Relaxed point defects in ZnS (P63mc)

Each is one defect in a periodic cell, named by the atoms that it adds and removes. Nearby atoms may have rearranged, and its site needn't be the most stable one. Unless it was free, the lattice is the bulk crystal's, which may come from another functional.

One interstitial Cd atom (CdS28Zn28, charge +2), relaxed in r2SCAN:
57
Lattice="-7.6173 -6.5968 0 -9.5216 3.2984 0 0 0 -12.4649" pbc="T T T"
S -17.121 -3.284 -10.156
S -9.669 -3.252 -10.223
S -7.59 -0.153 -10.225
S -3.815 0.001 -10.164
S -11.308 0.105 -10.223
S -13.368 -3.297 -10.147
S -5.707 -3.326 -10.146
Zn -7.837 -4.264 -9.485
Zn -13.108 -0.98 -9.504
Zn -7.633 1.94 -9.482
Zn -9.521 -1.101 -9.371
Zn -1.917 -1.037 -9.353
Zn -11.475 -4.433 -9.348
Zn -5.66 -1.119 -9.347
Cd -15.234 -2.199 -8.359
S -9.516 -1.095 -7.051
S -11.424 -4.416 -7.034
S -7.647 -4.364 -7.031
S -13.305 -1.081 -7.031
S -5.697 -1.079 -7.036
S -1.929 -1.093 -7.035
S -7.625 2.17 -7.022
Zn -13.264 -3.344 -6.16
Zn -9.621 -3.249 -6.199
Zn -5.704 -3.21 -6.163
Zn -7.612 -0.105 -6.2
Zn -3.811 0.001 -6.199
Zn -0.085 -0.03 -6.168
Zn -11.338 0.057 -6.201
S -7.62 -6.592 -3.895
S -13.335 -3.302 -3.886
S -9.517 -3.301 -3.911
S -5.708 -3.299 -3.886
S -11.425 0.008 -3.911
S -7.618 0.008 -3.912
S -3.803 0.007 -3.897
Zn -9.528 -5.5 -3.116
Zn -15.239 -2.2 -3.131
Zn -11.425 -2.196 -3.147
Zn -7.62 -2.198 -3.141
Zn -3.805 -2.188 -3.119
Zn -9.52 1.099 -3.131
Zn -5.708 1.093 -3.119
S -9.524 -5.506 -0.786
S -15.228 -2.194 -0.799
S -11.446 -2.186 -0.824
S -7.623 -2.227 -0.814
S -3.813 -2.199 -0.791
S -9.497 1.11 -0.803
S -5.705 1.106 -0.791
Zn -7.604 -6.582 -0.07
Zn -13.332 -3.294 -0.069
Zn -9.546 -3.294 -0.108
Zn -5.712 -3.302 -0.066
Zn -11.409 0.019 -0.109
Zn -7.603 -0.024 -0.108
Zn -3.809 -0.001 -0.041

One interstitial Cd atom (CdS28Zn28), loosely relaxed in r2SCAN:
57
Lattice="-7.6173 -6.5968 0 -9.5216 3.2984 0 0 0 -12.4649" pbc="T T T"
S -0.079 -0.043 -10.257
S -13.304 -3.358 -10.222
S -5.714 -3.234 -10.225
S -7.647 -0.04 -10.15
S -9.547 -3.293 -10.15
S -11.414 0.001 -10.147
S -3.815 0.002 -10.145
Zn -11.431 -4.408 -9.379
Zn -7.677 -4.377 -9.41
Zn -13.289 -1.086 -9.409
Zn -5.714 -1.086 -9.391
Zn -1.924 -1.101 -9.385
Zn -7.652 2.119 -9.4
Zn -9.542 -1.108 -9.325
Cd -15.281 -2.224 -8.076
S -5.671 -1.153 -7.055
S -11.492 -4.408 -7.041
S -9.556 -1.08 -7
S -1.897 -1.041 -7.046
S -7.823 -4.247 -6.867
S -13.174 -1.01 -6.912
S -7.631 1.946 -6.88
Zn -3.819 0.002 -6.258
Zn -7.638 -6.587 -6.206
Zn -13.351 -3.338 -6.2
Zn -5.712 -3.291 -6.187
Zn -9.731 -3.212 -6.137
Zn -7.584 -0.223 -6.144
Zn -11.33 0.133 -6.148
S -13.355 -3.314 -3.885
S -5.717 -3.312 -3.871
S -3.818 0.005 -3.932
S -0.009 -0.005 -3.892
S -9.584 -3.287 -3.84
S -7.627 -0.056 -3.841
S -11.411 0.028 -3.85
Zn -9.547 -5.504 -3.136
Zn -15.25 -2.21 -3.101
Zn -11.472 -2.18 -3.105
Zn -7.643 -2.247 -3.095
Zn -3.812 -2.183 -3.129
Zn -9.505 1.092 -3.095
Zn -5.729 1.071 -3.129
S -9.569 -5.499 -0.809
S -15.251 -2.208 -0.783
S -11.452 -2.192 -0.792
S -7.654 -2.233 -0.78
S -3.802 -2.196 -0.804
S -9.518 1.068 -0.778
S -5.73 1.071 -0.804
Zn -13.336 -3.327 -0.057
Zn -5.712 -3.287 -0.059
Zn -0.045 -0.015 -0.086
Zn -9.563 -3.311 -0.023
Zn -11.434 0.001 -0.015
Zn -7.619 -0.032 -0.019
Zn -3.83 -0.005 -0.002

One interstitial Cd atom (CdS28Zn28, charge +1, atomic moments summing to 0.7 μB), relaxed in r2SCAN:
57
Lattice="-7.6173 -6.5968 0 -9.5216 3.2984 0 0 0 -12.4649" pbc="T T T"
S -13.326 -3.325 -10.207
S -9.596 -3.263 -10.19
S -5.705 -3.27 -10.205
S -7.61 -0.096 -10.196
S -3.804 0.007 -10.176
S -0.025 -0.005 -10.219
S -11.357 0.054 -10.191
Zn -7.746 -4.314 -9.468
Zn -13.196 -1.029 -9.478
Zn -7.636 2.034 -9.476
Zn -11.446 -4.414 -9.386
Zn -9.524 -1.097 -9.351
Zn -5.674 -1.097 -9.387
Zn -1.912 -1.063 -9.386
Cd -15.241 -2.206 -8.223
S -11.448 -4.408 -7.057
S -5.684 -1.105 -7.062
S -1.909 -1.068 -7.054
S -7.718 -4.31 -6.967
S -9.521 -1.09 -7.033
S -13.229 -1.04 -6.982
S -7.626 2.07 -6.975
Zn -13.294 -3.338 -6.196
Zn -9.656 -3.239 -6.184
Zn -5.696 -3.238 -6.188
Zn -7.593 -0.142 -6.185
Zn -3.811 0.006 -6.245
Zn -0.052 -0.013 -6.194
Zn -11.325 0.089 -6.192
S -7.617 -6.591 -3.904
S -13.335 -3.3 -3.902
S -9.545 -3.288 -3.889
S -5.707 -3.305 -3.894
S -11.413 0.022 -3.896
S -7.616 -0.017 -3.889
S -3.8 0.009 -3.933
Zn -9.532 -5.496 -3.139
Zn -15.236 -2.202 -3.124
Zn -11.441 -2.18 -3.127
Zn -7.624 -2.218 -3.13
Zn -3.803 -2.182 -3.143
Zn -9.51 1.101 -3.126
Zn -5.706 1.086 -3.146
S -9.541 -5.489 -0.811
S -15.234 -2.196 -0.798
S -11.434 -2.192 -0.812
S -7.625 -2.22 -0.811
S -3.795 -2.197 -0.816
S -9.506 1.095 -0.803
S -5.714 1.09 -0.817
Zn -7.634 -6.589 -0.085
Zn -13.325 -3.309 -0.077
Zn -9.532 -3.293 -0.065
Zn -5.7 -3.286 -0.074
Zn -11.415 0.006 -0.067
Zn -7.609 -0.022 -0.069
Zn -3.812 -0.001 -0.046
